Relaxed crystal structures

LaNb3O9 (C2/m), relaxed in r2SCAN:
{"group": "C2/m", "cell": {"a": 16.696, "b": 5.537, "c": 9.747, "beta": 125.32}, "sites": [["La", "4i", 0.1695, 0, 0.0001], ["Nb", "4i", 0.0885, 0, 0.2489], ["Nb", "4i", 0.2412, 0, 0.7294], ["Nb", "4i", 0.4287, 0, 0.2601], ["O", "2a", 0, 0, 0], ["O", "2d", 0, 0.5, 0.5], ["O", "4i", 0.166, 0, 0.4947], ["O", "4i", 0.324, 0, 0.0041], ["O", "8j", 0.0093, 0.2386, 0.7679], ["O", "8j", 0.1641, 0.2432, 0.2298], ["O", "8j", 0.1734, 0.2488, 0.768]]}

La7TmNb24O72 (Cm), relaxed in r2SCAN:
{"group": "Cm", "cell": {"a": 19.303, "b": 11.086, "c": 16.637, "beta": 125.12}, "sites": [["La", "2a", 0, 0, 0], ["La", "2a", 0.0001, 0, 0.3252], ["La", "2a", 0.4972, 0, 0.9914], ["La", "4b", 0.0006, 0.2489, 0.8324], ["La", "4b", 0.4985, 0.2534, 0.4944], ["Tm", "2a", 0.4972, 0, 0.3481], ["Nb", "2a", 0.1314, 0, 0.2505], ["Nb", "2a", 0.1358, 0, 0.5889], ["Nb", "2a", 0.1393, 0, 0.9284], ["Nb", "2a", 0.3721, 0, 0.4212], ["Nb", "2a", 0.3717, 0, 0.7344], ["Nb", "2a", 0.3817, 0, 0.0879], ["Nb", "2a", 0.6251, 0, 0.256], ["Nb", "2a", 0.63, 0, 0.5933], ["Nb", "2a", 0.6342, 0, 0.914], ["Nb", "2a", 0.8637, 0, 0.402], ["Nb", "2a", 0.8734, 0, 0.747], ["Nb", "2a", 0.8743, 0, 0.0779], ["Nb", "4b", 0.1214, 0.24, 0.7464], ["Nb", "4b", 0.1268, 0.2518, 0.4124], ["Nb", "4b", 0.127, 0.2563, 0.0899], ["Nb", "4b", 0.3624, 0.246, 0.9091], ["Nb", "4b", 0.3675, 0.246, 0.2359], ["Nb", "4b", 0.3685, 0.2626, 0.5751], ["O", "2a", 0, 0, 0.162], ["O", "2a", 0.251, 0, 0.6844], ["O", "2a", 0.2516, 0, 0.3284], ["O", "2a", 0.2563, 0, 0.0184], ["O", "2a", 0.4961, 0, 0.8283], ["O", "2a", 0.4973, 0, 0.4918], ["O", "2a", 0.5015, 0, 0.1412], ["O", "2a", 0.7444, 0, 0.3498], ["O", "2a", 0.7484, 0, 0.6668], ["O", "2a", 0.7514, 0, 0.0036], ["O", "2a", 0.9953, 0, 0.4724], ["O", "2a", 0.9972, 0, 0.8273], ["O", "4b", 0.003, 0.2538, 0.0033], ["O", "4b", 0.0947, 0.3812, 0.3176], ["O", "4b", 0.1022, 0.379, 0.48], ["O", "4b", 0.1054, 0.1259, 0.6499], ["O", "4b", 0.106, 0.1231, 0.9846], ["O", "4b", 0.1091, 0.3767, 0.9885], ["O", "4b", 0.112, 0.3674, 0.6508], ["O", "4b", 0.1183, 0.1207, 0.3306], ["O", "4b", 0.1201, 0.1195, 0.1581], ["O", "4b", 0.1204, 0.3689, 0.8332], ["O", "4b", 0.1242, 0.1271, 0.8358], ["O", "4b", 0.1285, 0.1282, 0.5043], ["O", "4b", 0.1329, 0.3783, 0.171], ["O", "4b", 0.2459, 0.2517, 0.8202], ["O", "4b", 0.2468, 0.2665, 0.4889], ["O", "4b", 0.2503, 0.2334, 0.1518], ["O", "4b", 0.3648, 0.3705, 0.3276], ["O", "4b", 0.371, 0.1298, 0.6634], ["O", "4b", 0.3725, 0.122, 0.9952], ["O", "4b", 0.3764, 0.3685, 0.6715], ["O", "4b", 0.3797, 0.3791, 0.9972], ["O", "4b", 0.3818, 0.133, 0.4986], ["O", "4b", 0.3832, 0.3791, 0.1743], ["O", "4b", 0.3904, 0.3741, 0.5064], ["O", "4b", 0.3919, 0.1287, 0.8439], ["O", "4b", 0.3915, 0.3751, 0.8448], ["O", "4b", 0.3951, 0.1229, 0.341], ["O", "4b", 0.4045, 0.1176, 0.1901], ["O", "4b", 0.4981, 0.2476, 0.6743], ["O", "4b", 0.4992, 0.2799, 0.3473]]}

La7GaNb24O72 (Cm), relaxed in r2SCAN:
{"group": "Cm", "cell": {"a": 19.315, "b": 11.071, "c": 16.707, "beta": 125.3}, "sites": [["La", "2a", 0, 0, 0], ["La", "2a", 0.0012, 0, 0.336], ["La", "2a", 0.4999, 0, 0.9986], ["La", "4b", 0.4983, 0.2557, 0.5038], ["La", "4b", 0.4987, 0.2492, 0.8381], ["Ga", "2a", 0.4994, 0, 0.3978], ["Nb", "2a", 0.1246, 0, 0.2512], ["Nb", "2a", 0.1271, 0, 0.5937], ["Nb", "2a", 0.1353, 0, 0.9272], ["Nb", "2a", 0.3609, 0, 0.4166], ["Nb", "2a", 0.3667, 0, 0.7367], ["Nb", "2a", 0.3734, 0, 0.0862], ["Nb", "2a", 0.6196, 0, 0.2542], ["Nb", "2a", 0.631, 0, 0.9212], ["Nb", "2a", 0.6335, 0, 0.6013], ["Nb", "2a", 0.8598, 0, 0.4046], ["Nb", "2a", 0.8662, 0, 0.7466], ["Nb", "2a", 0.8704, 0, 0.0781], ["Nb", "4b", 0.1261, 0.2466, 0.7586], ["Nb", "4b", 0.1326, 0.2504, 0.4195], ["Nb", "4b", 0.1369, 0.2521, 0.1005], ["Nb", "4b", 0.3678, 0.2446, 0.9168], ["Nb", "4b", 0.3734, 0.2602, 0.5849], ["Nb", "4b", 0.3779, 0.2488, 0.243], ["O", "2a", 0.0026, 0, 0.5036], ["O", "2a", 0.2472, 0, 0.3124], ["O", "2a", 0.2487, 0, 0.6502], ["O", "2a", 0.25, 0, 0.9806], ["O", "2a", 0.497, 0, 0.1713], ["O", "2a", 0.4998, 0, 0.8492], ["O", "2a", 0.5014, 0, 0.5153], ["O", "2a", 0.7452, 0, 0.314], ["O", "2a", 0.7481, 0, 0.6413], ["O", "2a", 0.7489, 0, 0.9841], ["O", "2a", 0.9979, 0, 0.8523], ["O", "2a", 0.9994, 0, 0.1812], ["O", "4b", 0.0899, 0.3809, 0.4699], ["O", "4b", 0.1044, 0.1282, 0.8228], ["O", "4b", 0.1061, 0.1308, 0.4874], ["O", "4b", 0.1071, 0.3709, 0.8247], ["O", "4b", 0.1073, 0.3801, 0.149], ["O", "4b", 0.1077, 0.12, 0.1518], ["O", "4b", 0.122, 0.3733, 0.9977], ["O", "4b", 0.1252, 0.1299, 0.6645], ["O", "4b", 0.1256, 0.1257, 0.9996], ["O", "4b", 0.1296, 0.3734, 0.3347], ["O", "4b", 0.1305, 0.1202, 0.341], ["O", "4b", 0.1322, 0.3677, 0.6661], ["O", "4b", 0.2473, 0.2485, 0.8442], ["O", "4b", 0.2499, 0.257, 0.5154], ["O", "4b", 0.253, 0.2476, 0.1885], ["O", "4b", 0.3628, 0.1258, 0.155], ["O", "4b", 0.3672, 0.1325, 0.4879], ["O", "4b", 0.3666, 0.381, 0.1632], ["O", "4b", 0.3703, 0.3745, 0.8272], ["O", "4b", 0.3739, 0.3724, 0.495], ["O", "4b", 0.3782, 0.126, 0.8342], ["O", "4b", 0.3894, 0.38, 0.0051], ["O", "4b", 0.39, 0.1194, 0.0042], ["O", "4b", 0.3903, 0.1304, 0.679], ["O", "4b", 0.3933, 0.3744, 0.3467], ["O", "4b", 0.3946, 0.3723, 0.6813], ["O", "4b", 0.4082, 0.1172, 0.3503], ["O", "4b", 0.4974, 0.267, 0.3164], ["O", "4b", 0.4977, 0.2573, 0.9809], ["O", "4b", 0.4989, 0.2448, 0.6496]]}

TlLa7Nb24O72 (Cm), relaxed in r2SCAN:
{"group": "Cm", "cell": {"a": 19.354, "b": 11.061, "c": 16.582, "beta": 125.11}, "sites": [["Tl", "2a", 0, 0, 0], ["La", "2a", 0.0018, 0, 0.668], ["La", "2a", 0.501, 0, 0.6696], ["La", "2a", 0.5021, 0, 0.0094], ["La", "4b", 0.0016, 0.2499, 0.1681], ["La", "4b", 0.0037, 0.2494, 0.5049], ["Nb", "2a", 0.13, 0, 0.9239], ["Nb", "2a", 0.1379, 0, 0.5938], ["Nb", "2a", 0.142, 0, 0.2696], ["Nb", "2a", 0.3685, 0, 0.0825], ["Nb", "2a", 0.3759, 0, 0.7522], ["Nb", "2a", 0.3776, 0, 0.4082], ["Nb", "2a", 0.6257, 0, 0.9268], ["Nb", "2a", 0.6376, 0, 0.2657], ["Nb", "2a", 0.6416, 0, 0.5955], ["Nb", "2a", 0.8637, 0, 0.0742], ["Nb", "2a", 0.8748, 0, 0.412], ["Nb", "2a", 0.88, 0, 0.7519], ["Nb", "4b", 0.1229, 0.2494, 0.4181], ["Nb", "4b", 0.1288, 0.2531, 0.7631], ["Nb", "4b", 0.1319, 0.2452, 0.0915], ["Nb", "4b", 0.364, 0.2473, 0.578], ["Nb", "4b", 0.3673, 0.25, 0.9074], ["Nb", "4b", 0.3707, 0.2559, 0.2426], ["O", "2a", 0.0044, 0, 0.134], ["O", "2a", 0.0042, 0, 0.8186], ["O", "2a", 0.2503, 0, 0.0235], ["O", "2a", 0.2559, 0, 0.363], ["O", "2a", 0.2557, 0, 0.6864], ["O", "2a", 0.4988, 0, 0.4935], ["O", "2a", 0.5001, 0, 0.1537], ["O", "2a", 0.5044, 0, 0.8231], ["O", "2a", 0.7505, 0, 0.0205], ["O", "2a", 0.7538, 0, 0.3587], ["O", "2a", 0.7574, 0, 0.6917], ["O", "2a", 0.9984, 0, 0.4971], ["O", "4b", 0.0016, 0.2516, 0.353], ["O", "4b", 0.0038, 0.2569, 0.0272], ["O", "4b", 0.0071, 0.2483, 0.6831], ["O", "4b", 0.1032, 0.1168, 0.9977], ["O", "4b", 0.1053, 0.1258, 0.3207], ["O", "4b", 0.1061, 0.3771, 0.6561], ["O", "4b", 0.1072, 0.122, 0.6583], ["O", "4b", 0.1097, 0.3692, 0.3232], ["O", "4b", 0.1097, 0.3784, 0.9967], ["O", "4b", 0.1269, 0.1293, 0.5099], ["O", "4b", 0.127, 0.3778, 0.1721], ["O", "4b", 0.1305, 0.3708, 0.5113], ["O", "4b", 0.1345, 0.3813, 0.8394], ["O", "4b", 0.1362, 0.1223, 0.8452], ["O", "4b", 0.1382, 0.1317, 0.184], ["O", "4b", 0.2487, 0.2454, 0.4888], ["O", "4b", 0.2522, 0.2505, 0.815], ["O", "4b", 0.2519, 0.2562, 0.1518], ["O", "4b", 0.37, 0.3679, 0.0036], ["O", "4b", 0.3709, 0.1313, 0.3339], ["O", "4b", 0.3727, 0.3692, 0.3382], ["O", "4b", 0.3744, 0.3766, 0.6683], ["O", "4b", 0.3756, 0.1234, 0.002], ["O", "4b", 0.3778, 0.1206, 0.6674], ["O", "4b", 0.393, 0.132, 0.1772], ["O", "4b", 0.3964, 0.1208, 0.8527], ["O", "4b", 0.397, 0.3736, 0.5203], ["O", "4b", 0.3992, 0.1283, 0.5197], ["O", "4b", 0.3999, 0.3758, 0.1831], ["O", "4b", 0.4031, 0.3832, 0.8636]]}

La7TmNb24O72 (Cm), no spin, relaxed in r2SCAN:
{"group": "Cm", "cell": {"a": 19.327, "b": 11.055, "c": 16.61, "beta": 125.17}, "sites": [["Tm", "2a", 0.0031, 0, -0.0037], ["La", "2a", 0.0005, 0, 0.6691], ["La", "2a", 0.5015, 0, 0.6686], ["La", "2a", 0.5022, 0, 0.0097], ["La", "4b", 0.0022, 0.2491, 0.1665], ["La", "4b", 0.0032, 0.2482, 0.5044], ["Nb", "2a", 0.1279, 0, 0.9211], ["Nb", "2a", 0.1415, 0, 0.5998], ["Nb", "2a", 0.1412, 0, 0.2634], ["Nb", "2a", 0.3692, 0, 0.0831], ["Nb", "2a", 0.3823, 0, 0.7551], ["Nb", "2a", 0.3757, 0, 0.4082], ["Nb", "2a", 0.6339, 0, 0.9305], ["Nb", "2a", 0.6335, 0, 0.2666], ["Nb", "2a", 0.6363, 0, 0.5873], ["Nb", "2a", 0.8703, 0, 0.0762], ["Nb", "2a", 0.8746, 0, 0.4116], ["Nb", "2a", 0.8739, 0, 0.7491], ["Nb", "4b", 0.1239, 0.2403, 0.4181], ["Nb", "4b", 0.1292, 0.2538, 0.7622], ["Nb", "4b", 0.1327, 0.2485, 0.0885], ["Nb", "4b", 0.3646, 0.2484, 0.5787], ["Nb", "4b", 0.3686, 0.2514, 0.9065], ["Nb", "4b", 0.373, 0.2554, 0.2444], ["O", "2a", -0.0007, 0, 0.133], ["O", "2a", 0.0048, 0, 0.8233], ["O", "2a", 0.252, 0, 0.0177], ["O", "2a", 0.2552, 0, 0.3625], ["O", "2a", 0.2572, 0, 0.6894], ["O", "2a", 0.4996, 0, 0.4957], ["O", "2a", 0.5016, 0, 0.1575], ["O", "2a", 0.5037, 0, 0.8216], ["O", "2a", 0.7511, 0, 0.0263], ["O", "2a", 0.7516, 0, 0.3499], ["O", "2a", 0.7549, 0, 0.6876], ["O", "2a", 0.9984, 0, 0.4979], ["O", "4b", 0.0015, 0.2534, 0.3526], ["O", "4b", 0.0023, 0.228, 0.0247], ["O", "4b", 0.0065, 0.2479, 0.6822], ["O", "4b", 0.1068, 0.1145, 0.9997], ["O", "4b", 0.1045, 0.1251, 0.3206], ["O", "4b", 0.1063, 0.3764, 0.6573], ["O", "4b", 0.1079, 0.1224, 0.6585], ["O", "4b", 0.1115, 0.3681, 0.3233], ["O", "4b", 0.1059, 0.3771, 0.9935], ["O", "4b", 0.1276, 0.128, 0.51], ["O", "4b", 0.1185, 0.3745, 0.1634], ["O", "4b", 0.1289, 0.3696, 0.51], ["O", "4b", 0.1347, 0.3809, 0.8414], ["O", "4b", 0.1344, 0.122, 0.8418], ["O", "4b", 0.1368, 0.1283, 0.1824], ["O", "4b", 0.2485, 0.2473, 0.489], ["O", "4b", 0.2523, 0.249, 0.816], ["O", "4b", 0.2519, 0.2548, 0.1543], ["O", "4b", 0.3649, 0.3698, -0.0006], ["O", "4b", 0.3715, 0.1303, 0.3352], ["O", "4b", 0.3743, 0.3683, 0.3391], ["O", "4b", 0.3762, 0.3774, 0.6688], ["O", "4b", 0.3839, 0.1252, 0.0059], ["O", "4b", 0.3762, 0.121, 0.6662], ["O", "4b", 0.392, 0.131, 0.1758], ["O", "4b", 0.3989, 0.1223, 0.8548], ["O", "4b", 0.3956, 0.3743, 0.5191], ["O", "4b", 0.3991, 0.1285, 0.5199], ["O", "4b", 0.3991, 0.3738, 0.1829], ["O", "4b", 0.4003, 0.3861, 0.8603]]}

La7InNb24O72 (Cm), relaxed in r2SCAN:
{"group": "Cm", "cell": {"a": 19.291, "b": 11.067, "c": 16.567, "beta": 125.07}, "sites": [["La", "2a", 0, 0, 0], ["La", "2a", 0.0016, 0, 0.3396], ["La", "2a", 0.4999, 0, 0.9989], ["La", "4b", 0.0011, 0.2492, 0.4974], ["La", "4b", 0.0028, 0.2509, 0.8349], ["In", "2a", 0.501, 0, 0.3254], ["Nb", "2a", 0.1271, 0, 0.2554], ["Nb", "2a", 0.1359, 0, 0.5954], ["Nb", "2a", 0.1375, 0, 0.9197], ["Nb", "2a", 0.3652, 0, 0.4052], ["Nb", "2a", 0.3732, 0, 0.7421], ["Nb", "2a", 0.3749, 0, 0.0815], ["Nb", "2a", 0.6275, 0, 0.2513], ["Nb", "2a", 0.6367, 0, 0.924], ["Nb", "2a", 0.6407, 0, 0.593], ["Nb", "2a", 0.8658, 0, 0.4118], ["Nb", "2a", 0.8751, 0, 0.0835], ["Nb", "2a", 0.8758, 0, 0.7386], ["Nb", "4b", 0.1225, 0.2561, 0.7457], ["Nb", "4b", 0.1283, 0.2466, 0.0917], ["Nb", "4b", 0.1318, 0.252, 0.4196], ["Nb", "4b", 0.3641, 0.2525, 0.9102], ["Nb", "4b", 0.3673, 0.2494, 0.2388], ["Nb", "4b", 0.3717, 0.2442, 0.5739], ["O", "2a", 0.0001, 0, 0.4843], ["O", "2a", 0.0049, 0, 0.155], ["O", "2a", 0.2513, 0, 0.3532], ["O", "2a", 0.2526, 0, 0.6899], ["O", "2a", 0.2557, 0, 0.0233], ["O", "2a", 0.4978, 0, 0.8283], ["O", "2a", 0.5029, 0, 0.456], ["O", "2a", 0.5042, 0, 0.151], ["O", "2a", 0.7493, 0, 0.3568], ["O", "2a", 0.7548, 0, 0.0178], ["O", "2a", 0.7546, 0, 0.6921], ["O", "2a", 0.9992, 0, 0.8258], ["O", "4b", 0.0008, 0.2484, 0.6849], ["O", "4b", 0.0029, 0.2417, 0.3577], ["O", "4b", 0.0062, 0.2529, 0.0158], ["O", "4b", 0.0994, 0.3856, 0.3302], ["O", "4b", 0.1028, 0.3761, 0.6507], ["O", "4b", 0.1048, 0.124, 0.9876], ["O", "4b", 0.1064, 0.3784, 0.9901], ["O", "4b", 0.1089, 0.1316, 0.6541], ["O", "4b", 0.1101, 0.1217, 0.328], ["O", "4b", 0.1264, 0.3704, 0.8415], ["O", "4b", 0.1269, 0.1226, 0.503], ["O", "4b", 0.1299, 0.1299, 0.8423], ["O", "4b", 0.1353, 0.1194, 0.1716], ["O", "4b", 0.1369, 0.3768, 0.178], ["O", "4b", 0.1386, 0.366, 0.5169], ["O", "4b", 0.2481, 0.2551, 0.8204], ["O", "4b", 0.2519, 0.2459, 0.4823], ["O", "4b", 0.2519, 0.2494, 0.1448], ["O", "4b", 0.3676, 0.1339, 0.3338], ["O", "4b", 0.3714, 0.1309, 0.669], ["O", "4b", 0.3708, 0.369, 0.6656], ["O", "4b", 0.3735, 0.1233, 0.0008], ["O", "4b", 0.3741, 0.3769, 0.3323], ["O", "4b", 0.3774, 0.3796, 0.9988], ["O", "4b", 0.3932, 0.3681, 0.5087], ["O", "4b", 0.3962, 0.1263, 0.8519], ["O", "4b", 0.3962, 0.379, 0.1837], ["O", "4b", 0.3988, 0.3716, 0.8513], ["O", "4b", 0.4008, 0.1241, 0.5149], ["O", "4b", 0.4052, 0.1145, 0.1987]]}

La7LuNb24O72 (Cm), relaxed in r2SCAN:
{"group": "Cm", "cell": {"a": 19.303, "b": 11.088, "c": 16.639, "beta": 125.12}, "sites": [["La", "2a", 0, 0, 0], ["La", "2a", 0.0001, 0, 0.3251], ["La", "2a", 0.4972, 0, 0.9915], ["La", "4b", 0.0006, 0.2488, 0.8326], ["La", "4b", 0.4986, 0.2533, 0.4946], ["Lu", "2a", 0.497, 0, 0.3487], ["Nb", "2a", 0.1313, 0, 0.2503], ["Nb", "2a", 0.1359, 0, 0.5888], ["Nb", "2a", 0.1395, 0, 0.9287], ["Nb", "2a", 0.3719, 0, 0.4214], ["Nb", "2a", 0.3718, 0, 0.7346], ["Nb", "2a", 0.382, 0, 0.0883], ["Nb", "2a", 0.6254, 0, 0.2561], ["Nb", "2a", 0.63, 0, 0.5935], ["Nb", "2a", 0.6341, 0, 0.9139], ["Nb", "2a", 0.864, 0, 0.4023], ["Nb", "2a", 0.8733, 0, 0.7473], ["Nb", "2a", 0.8741, 0, 0.0777], ["Nb", "4b", 0.1214, 0.2396, 0.7464], ["Nb", "4b", 0.1267, 0.2519, 0.4122], ["Nb", "4b", 0.1271, 0.2564, 0.0899], ["Nb", "4b", 0.3625, 0.2459, 0.9093], ["Nb", "4b", 0.3675, 0.2462, 0.2361], ["Nb", "4b", 0.3684, 0.2627, 0.5753], ["O", "2a", 0.0001, 0, 0.1624], ["O", "2a", 0.2511, 0, 0.6845], ["O", "2a", 0.2515, 0, 0.3284], ["O", "2a", 0.2564, 0, 0.0184], ["O", "2a", 0.4962, 0, 0.8286], ["O", "2a", 0.4973, 0, 0.4927], ["O", "2a", 0.5015, 0, 0.1414], ["O", "2a", 0.7445, 0, 0.3499], ["O", "2a", 0.7484, 0, 0.6665], ["O", "2a", 0.7514, 0, 0.0037], ["O", "2a", 0.9953, 0, 0.4725], ["O", "2a", 0.9972, 0, 0.8278], ["O", "4b", 0.003, 0.2536, 0.0033], ["O", "4b", 0.095, 0.381, 0.3177], ["O", "4b", 0.1019, 0.379, 0.48], ["O", "4b", 0.1054, 0.1257, 0.6502], ["O", "4b", 0.1062, 0.1231, 0.9849], ["O", "4b", 0.1092, 0.3767, 0.9887], ["O", "4b", 0.1124, 0.3674, 0.6512], ["O", "4b", 0.1185, 0.1207, 0.331], ["O", "4b", 0.12, 0.1196, 0.1582], ["O", "4b", 0.1204, 0.3689, 0.8334], ["O", "4b", 0.124, 0.1271, 0.8359], ["O", "4b", 0.1285, 0.1282, 0.5046], ["O", "4b", 0.1329, 0.3783, 0.171], ["O", "4b", 0.2459, 0.2515, 0.8205], ["O", "4b", 0.2467, 0.2666, 0.4894], ["O", "4b", 0.2503, 0.2334, 0.1522], ["O", "4b", 0.3648, 0.3704, 0.3278], ["O", "4b", 0.3712, 0.1298, 0.6637], ["O", "4b", 0.3727, 0.122, 0.9954], ["O", "4b", 0.3767, 0.3685, 0.6719], ["O", "4b", 0.3798, 0.3791, 0.9974], ["O", "4b", 0.3814, 0.1331, 0.4985], ["O", "4b", 0.3831, 0.3791, 0.1743], ["O", "4b", 0.3904, 0.374, 0.5066], ["O", "4b", 0.3914, 0.3751, 0.8449], ["O", "4b", 0.392, 0.1287, 0.8441], ["O", "4b", 0.3953, 0.123, 0.3414], ["O", "4b", 0.4045, 0.1178, 0.1901], ["O", "4b", 0.4981, 0.2474, 0.6743], ["O", "4b", 0.4993, 0.2803, 0.3475]]}

La7YNb24O72 (Cm), relaxed in r2SCAN:
{"group": "Cm", "cell": {"a": 19.337, "b": 11.082, "c": 16.641, "beta": 125.2}, "sites": [["La", "2a", 0, 0, 0], ["La", "2a", 0.0004, 0, 0.6725], ["La", "2a", 0.4979, 0, 0.664], ["La", "4b", 0.0004, 0.2502, 0.5045], ["La", "4b", 0.4984, 0.2537, 0.1658], ["Y", "2a", 0.4982, 0, 0.0165], ["Nb", "2a", 0.1312, 0, 0.9252], ["Nb", "2a", 0.1345, 0, 0.2641], ["Nb", "2a", 0.1381, 0, 0.5991], ["Nb", "2a", 0.3714, 0, 0.4059], ["Nb", "2a", 0.372, 0, 0.0913], ["Nb", "2a", 0.3794, 0, 0.7563], ["Nb", "2a", 0.6231, 0, 0.9281], ["Nb", "2a", 0.6308, 0, 0.2661], ["Nb", "2a", 0.6353, 0, 0.5895], ["Nb", "2a", 0.8619, 0, 0.0726], ["Nb", "2a", 0.8739, 0, 0.4174], ["Nb", "2a", 0.8758, 0, 0.7511], ["Nb", "4b", 0.1228, 0.2439, 0.4208], ["Nb", "4b", 0.1275, 0.2549, 0.7637], ["Nb", "4b", 0.1294, 0.2499, 0.0888], ["Nb", "4b", 0.3632, 0.2473, 0.5804], ["Nb", "4b", 0.3675, 0.2458, 0.9072], ["Nb", "4b", 0.3706, 0.2613, 0.2474], ["O", "2a", 0.0002, 0, 0.8306], ["O", "2a", 0.2504, 0, 0.3558], ["O", "2a", 0.2512, 0, 0.0035], ["O", "2a", 0.2554, 0, 0.6892], ["O", "2a", 0.4955, 0, 0.4986], ["O", "2a", 0.498, 0, 0.1597], ["O", "2a", 0.5013, 0, 0.8136], ["O", "2a", 0.7442, 0, 0.0199], ["O", "2a", 0.7488, 0, 0.3432], ["O", "2a", 0.7517, 0, 0.6761], ["O", "2a", 0.9969, 0, 0.1456], ["O", "2a", 0.9971, 0, 0.4963], ["O", "4b", 0.0031, 0.254, 0.675], ["O", "4b", 0.096, 0.3805, 0.9903], ["O", "4b", 0.1052, 0.1231, 0.655], ["O", "4b", 0.1059, 0.1279, 0.3212], ["O", "4b", 0.1084, 0.377, 0.6587], ["O", "4b", 0.1078, 0.3777, 0.1561], ["O", "4b", 0.11, 0.3682, 0.3219], ["O", "4b", 0.1159, 0.1209, 0], ["O", "4b", 0.1208, 0.3697, 0.5046], ["O", "4b", 0.1218, 0.119, 0.8306], ["O", "4b", 0.1249, 0.1273, 0.507], ["O", "4b", 0.1281, 0.1268, 0.1741], ["O", "4b", 0.1323, 0.3789, 0.8415], ["O", "4b", 0.2462, 0.2522, 0.4906], ["O", "4b", 0.248, 0.2628, 0.1584], ["O", "4b", 0.25, 0.237, 0.8216], ["O", "4b", 0.3662, 0.3719, 0.9993], ["O", "4b", 0.3704, 0.1298, 0.3345], ["O", "4b", 0.3725, 0.122, 0.6661], ["O", "4b", 0.3739, 0.3686, 0.3408], ["O", "4b", 0.379, 0.3791, 0.6678], ["O", "4b", 0.3848, 0.1323, 0.1717], ["O", "4b", 0.3851, 0.3795, 0.8466], ["O", "4b", 0.3906, 0.1236, 0.0099], ["O", "4b", 0.3907, 0.3739, 0.1774], ["O", "4b", 0.392, 0.1286, 0.5154], ["O", "4b", 0.393, 0.3749, 0.517], ["O", "4b", 0.4028, 0.1179, 0.8595], ["O", "4b", 0.4978, 0.2492, 0.3469], ["O", "4b", 0.4989, 0.2752, 0.0192]]}

La7ScNb24O72 (Cm), relaxed in r2SCAN:
{"group": "Cm", "cell": {"a": 19.294, "b": 11.077, "c": 16.643, "beta": 125.14}, "sites": [["La", "2a", 0, 0, 0], ["La", "2a", 0.0009, 0, 0.3314], ["La", "2a", 0.5, 0, 0.994], ["La", "4b", 0.4985, 0.2523, 0.5012], ["La", "4b", 0.4991, 0.2499, 0.8364], ["Sc", "2a", 0.501, 0, 0.3737], ["Nb", "2a", 0.1251, 0, 0.5897], ["Nb", "2a", 0.1262, 0, 0.2499], ["Nb", "2a", 0.1351, 0, 0.9274], ["Nb", "2a", 0.3641, 0, 0.4155], ["Nb", "2a", 0.3658, 0, 0.7338], ["Nb", "2a", 0.3716, 0, 0.0842], ["Nb", "2a", 0.6174, 0, 0.2526], ["Nb", "2a", 0.6313, 0, 0.597], ["Nb", "2a", 0.6305, 0, 0.9166], ["Nb", "2a", 0.8587, 0, 0.402], ["Nb", "2a", 0.8653, 0, 0.7454], ["Nb", "2a", 0.8711, 0, 0.0777], ["Nb", "4b", 0.1279, 0.2439, 0.7573], ["Nb", "4b", 0.1353, 0.2493, 0.4207], ["Nb", "4b", 0.1359, 0.2553, 0.099], ["Nb", "4b", 0.3693, 0.2436, 0.9173], ["Nb", "4b", 0.3753, 0.2607, 0.5841], ["Nb", "4b", 0.3765, 0.2484, 0.242], ["O", "2a", 0.0027, 0, 0.5077], ["O", "2a", 0.248, 0, 0.3152], ["O", "2a", 0.2485, 0, 0.6479], ["O", "2a", 0.2504, 0, 0.9783], ["O", "2a", 0.4965, 0, 0.19], ["O", "2a", 0.5003, 0, 0.8473], ["O", "2a", 0.502, 0, 0.5037], ["O", "2a", 0.7447, 0, 0.3112], ["O", "2a", 0.748, 0, 0.6421], ["O", "2a", 0.7489, 0, 0.9859], ["O", "2a", 0.9989, 0, 0.1776], ["O", "2a", 0.9993, 0, 0.853], ["O", "4b", 0.0957, 0.3772, 0.4744], ["O", "4b", 0.102, 0.3804, 0.1477], ["O", "4b", 0.1032, 0.1283, 0.4836], ["O", "4b", 0.1054, 0.1281, 0.8226], ["O", "4b", 0.1084, 0.3701, 0.8248], ["O", "4b", 0.1087, 0.1202, 0.1515], ["O", "4b", 0.1202, 0.374, 0.9971], ["O", "4b", 0.1271, 0.1199, 0.3379], ["O", "4b", 0.1278, 0.1261, 0.0007], ["O", "4b", 0.1277, 0.1312, 0.6642], ["O", "4b", 0.1286, 0.3694, 0.6639], ["O", "4b", 0.134, 0.3743, 0.3389], ["O", "4b", 0.2487, 0.2465, 0.8449], ["O", "4b", 0.2514, 0.2547, 0.1881], ["O", "4b", 0.2516, 0.2496, 0.5159], ["O", "4b", 0.3576, 0.1254, 0.1522], ["O", "4b", 0.3693, 0.3815, 0.1649], ["O", "4b", 0.3715, 0.372, 0.4921], ["O", "4b", 0.3708, 0.3743, 0.8273], ["O", "4b", 0.3729, 0.1313, 0.4908], ["O", "4b", 0.3792, 0.1249, 0.8352], ["O", "4b", 0.3885, 0.3798, 0.0038], ["O", "4b", 0.3914, 0.1307, 0.6795], ["O", "4b", 0.3941, 0.3727, 0.6804], ["O", "4b", 0.3952, 0.1194, 0.0094], ["O", "4b", 0.3958, 0.3757, 0.3471], ["O", "4b", 0.4033, 0.1189, 0.3469], ["O", "4b", 0.4966, 0.2551, 0.3156], ["O", "4b", 0.4979, 0.2598, 0.9801], ["O", "4b", 0.4995, 0.2485, 0.65]]}

LaNb3O9 (P21/m), no spin, relaxed in r2SCAN:
{"group": "P2_1/m", "cell": {"a": 9.715, "b": 5.537, "c": 13.603, "beta": 90.39}, "sites": [["La", "2e", 0.0805, 0.25, 0.08], ["La", "2e", 0.4174, 0.25, 0.4179], ["Nb", "2e", 0.0862, 0.25, 0.8184], ["Nb", "2e", 0.0904, 0.25, 0.3361], ["Nb", "2e", 0.4146, 0.25, 0.1587], ["Nb", "2e", 0.4235, 0.25, 0.6773], ["Nb", "2e", 0.7417, 0.25, 0.0067], ["Nb", "2e", 0.7651, 0.25, 0.4905], ["O", "2e", 0.2354, 0.25, 0.7338], ["O", "2e", 0.2643, 0.25, 0.2625], ["O", "2e", 0.5702, 0.25, 0.0718], ["O", "2e", 0.5812, 0.25, 0.5886], ["O", "2e", 0.9108, 0.25, 0.4037], ["O", "2e", 0.9334, 0.25, 0.9337], ["O", "4f", 0.0191, 0.0106, 0.2355], ["O", "4f", 0.1634, 0.001, 0.918], ["O", "4f", 0.1726, 0.0068, 0.42], ["O", "4f", 0.3079, 0.0079, 0.0903], ["O", "4f", 0.3566, 0.5039, 0.57], ["O", "4f", 0.4945, 0.5118, 0.7489]]}
